Relaxed crystal structures

BaNi2P4 (I4/mmm), relaxed in r2SCAN+rVV10:
{"group": "I4/mmm", "cell": {"a": 6.518, "c": 5.724}, "sites": [["Ba", "2a", 0, 0, 0], ["Ni", "4d", 0, 0.5, 0.25], ["P", "8j", 0.2569, 0.5, 0]]}

BaCu2P4 (Fddd), relaxed in r2SCAN+rVV10:
{"group": "Fddd", "origin": 2, "cell": {"a": 5.415, "b": 18.869, "c": 10.161}, "sites": [["Ba", "8a", 0.125, 0.125, 0.125], ["Cu", "16f", 0.125, 0.5035, 0.125], ["P", "32h", 0.1923, 0.1795, 0.8155]]}

K2BaP6 (P6/mmm), relaxed in r2SCAN+rVV10:
{"group": "P6/mmm", "cell": {"a": 7.829, "c": 4.918}, "sites": [["Ba", "1b", 0, 0, 0.5], ["K", "2d", "1/3", "2/3", 0.5], ["P", "6l", 0.1599, 0.3198, 0]]}

BaPdP2 (Cmcm), relaxed in PBEsol:
{"group": "Cmcm", "cell": {"a": 6.068, "b": 13.158, "c": 5.567}, "sites": [["Ba", "4c", 0, 0.6614, 0.25], ["Pd", "4c", 0, 0.9731, 0.25], ["P", "8f", 0, 0.1457, 0.0585]]}

CsBaP7 (P21/m), relaxed in r2SCAN+rVV10:
{"group": "P2_1/m", "cell": {"a": 9.872, "b": 6.901, "c": 8.123, "beta": 86.03}, "sites": [["Ba", "2e", 0.0511, 0.75, 0.7713], ["Cs", "2e", 0.6441, 0.25, 0.7907], ["P", "2e", 0.0184, 0.25, 0.8302], ["P", "4f", 0.3185, 0.4947, 0.8269], ["P", "2e", 0.2145, 0.25, 0.9464], ["P", "2e", 0.0972, 0.25, 0.5797], ["P", "4f", 0.299, 0.4152, 0.5757]]}

KBaP5 (Imm2), relaxed in r2SCAN+rVV10:
{"group": "Imm2", "cell": {"a": 5.516, "b": 7.76, "c": 9.449}, "sites": [["K", "2a", 0, 0, 0], ["Ba", "2b", 0, 0.5, 0.0227], ["P", "2a", 0, 0, 0.6731], ["P", "4d", 0, 0.136, 0.3204], ["P", "4d", 0, 0.2315, 0.5331]]}

CsBaAs2P5 (P21/m), relaxed in r2SCAN+rVV10:
{"group": "P2_1/m", "cell": {"a": 9.844, "b": 6.952, "c": 8.28, "beta": 85}, "sites": [["Ba", "2e", 0.0469, 0.75, 0.775], ["Cs", "2e", 0.6411, 0.25, 0.8086], ["P", "2e", 0.0158, 0.25, 0.8239], ["P", "4f", 0.3174, 0.4971, 0.8272], ["P", "2e", 0.212, 0.25, 0.935], ["P", "2e", 0.0931, 0.25, 0.5757], ["As", "4f", 0.3039, 0.4312, 0.5625]]}

CsP5 (Imm2), no spin, relaxed in r2SCAN+rVV10:
{"group": "Imm2", "cell": {"a": 6.874, "b": 7.868, "c": 7.17}, "sites": [["Cs", "2b", 0, 0.5, 0], ["P", "2a", 0, 0, 0.7654], ["P", "4d", 0, 0.1336, 0.313], ["P", "4d", 0, 0.215, 0.5914]]}

CsBaAs2P5 (P21/m), no spin, relaxed in r2SCAN+rVV10:
{"group": "P2_1/m", "cell": {"a": 9.839, "b": 7.055, "c": 8.229, "beta": 88.61}, "sites": [["Ba", "2e", 0.0441, 0.75, 0.7746], ["Cs", "2e", 0.6506, 0.25, 0.7733], ["P", "2e", 0.0199, 0.25, 0.8368], ["As", "4f", 0.3253, 0.5021, 0.8311], ["P", "2e", 0.218, 0.25, 0.9541], ["P", "2e", 0.0857, 0.25, 0.5881], ["P", "4f", 0.2859, 0.411, 0.5732]]}

Ba2SiP4 (I-42d), relaxed in r2SCAN+rVV10:
{"group": "I-42d", "cell": {"a": 9.911, "c": 7.344}, "sites": [["Ba", "8d", 0.3818, 0.25, 0.125], ["Si", "4a", 0, 0, 0], ["P", "16e", 0.0668, 0.1545, 0.2031]]}

CsBaSbP6 (P21/m), no spin, relaxed in r2SCAN+rVV10:
{"group": "P2_1/m", "cell": {"a": 10.001, "b": 7.097, "c": 8.012, "beta": 91.87}, "sites": [["Ba", "2e", 0.068, 0.75, 0.7759], ["Cs", "2e", 0.6443, 0.25, 0.7631], ["P", "2e", 0.0186, 0.25, 0.8379], ["P", "4f", 0.3403, 0.5084, 0.8226], ["Sb", "2e", 0.2455, 0.25, 0.9945], ["P", "2e", 0.0867, 0.25, 0.5913], ["P", "4f", 0.2848, 0.4117, 0.5806]]}

CsBaAsP6 (P21/m), relaxed in r2SCAN+rVV10:
{"group": "P2_1/m", "cell": {"a": 9.956, "b": 6.957, "c": 8.062, "beta": 88.03}, "sites": [["Ba", "2e", 0.0581, 0.75, 0.7717], ["Cs", "2e", 0.6446, 0.25, 0.7839], ["P", "2e", 0.0187, 0.25, 0.8327], ["P", "4f", 0.3268, 0.5006, 0.8243], ["As", "2e", 0.2255, 0.25, 0.9664], ["P", "2e", 0.0938, 0.25, 0.5841], ["P", "4f", 0.294, 0.4143, 0.5767]]}

CsBaAsP6 (P21/m), relaxed in PBEsol:
{"group": "P2_1/m", "cell": {"a": 10.026, "b": 6.861, "c": 8.066, "beta": 88.54}, "sites": [["Ba", "2e", 0.0556, 0.75, 0.7726], ["Cs", "2e", 0.6362, 0.25, 0.7837], ["P", "2e", 0.0142, 0.25, 0.8348], ["P", "4f", 0.3209, 0.5038, 0.8272], ["As", "2e", 0.22, 0.25, 0.9683], ["P", "2e", 0.0877, 0.25, 0.5862], ["P", "4f", 0.2863, 0.4168, 0.5794]]}

CsBaAsP6 (P21), relaxed in PBEsol:
{"group": "P2_1", "cell": {"a": 8.225, "b": 6.798, "c": 9.755, "beta": 87.35}, "sites": [["Cs", "2a", 0.2493, 0, 0.1305], ["Ba", "2a", 0.2133, 0.531, 0.5317], ["As", "2a", 0.0587, 0.0769, 0.7309], ["P", "2a", 0.1339, 0.7754, 0.8161], ["P", "2a", 0.1719, 0.0357, 0.5067], ["P", "2a", 0.2584, 0.2812, 0.8107], ["P", "2a", 0.3882, 0.786, 0.7657], ["P", "2a", 0.4106, 0.9496, 0.5542], ["P", "2a", 0.4645, 0.1041, 0.7518]]}

CsBaAsP6 (P1), relaxed in r2SCAN+rVV10:
{"group": "P1", "cell": {"a": 8.206, "b": 6.916, "c": 9.773, "alpha": 89.36, "beta": 90.19, "gamma": 91.31}, "sites": [["Cs", "1a", 0.2493, 0, 0.1305], ["Cs", "1a", 0.7883, 0.4944, 0.8536], ["Ba", "1a", 0.2384, 0.5241, 0.5274], ["Ba", "1a", 0.8066, 0.0259, 0.4533], ["As", "1a", 0.0878, 0.0625, 0.7249], ["P", "1a", 0.1679, 0.7673, 0.8109], ["P", "1a", 0.1952, 0.0297, 0.5033], ["P", "1a", 0.2899, 0.2677, 0.8091], ["P", "1a", 0.4207, 0.7877, 0.7664], ["P", "1a", 0.4353, 0.9529, 0.5563], ["P", "1a", 0.4956, 0.102, 0.7555], ["P", "1a", 0.9605, 0.5672, 0.2741], ["P", "1a", 0.8991, 0.2906, 0.1813], ["P", "1a", 0.8435, 0.5336, 0.4769], ["P", "1a", 0.8095, 0.7763, 0.1714], ["P", "1a", 0.6407, 0.2906, 0.2062], ["P", "1a", 0.6053, 0.4488, 0.4102], ["As", "1a", 0.5645, 0.6221, 0.1998]]}

CsBaAs2P5 (P21), relaxed in PBEsol:
{"group": "P2_1", "cell": {"a": 8.302, "b": 6.808, "c": 9.842, "beta": 93.91}, "sites": [["Cs", "2a", 0.196, 0, 0.1309], ["Ba", "2a", 0.2193, 0.5366, 0.5371], ["P", "2a", 0.0708, 0.0657, 0.7066], ["P", "2a", 0.1317, 0.7872, 0.8019], ["P", "2a", 0.1828, 0.0411, 0.5101], ["P", "2a", 0.2113, 0.2884, 0.8168], ["As", "2a", 0.4038, 0.7954, 0.7986], ["P", "2a", 0.4247, 0.9825, 0.5871], ["As", "2a", 0.4596, 0.1562, 0.7986]]}

K2BaP6 (P6/mcc), relaxed in PBEsol:
{"group": "P6/mcc", "cell": {"a": 7.593, "c": 9.705}, "sites": [["K", "4c", "1/3", "2/3", 0.25], ["Ba", "2a", 0, 0, 0.25], ["P", "12l", 0.0927, 0.3206, 0]]}
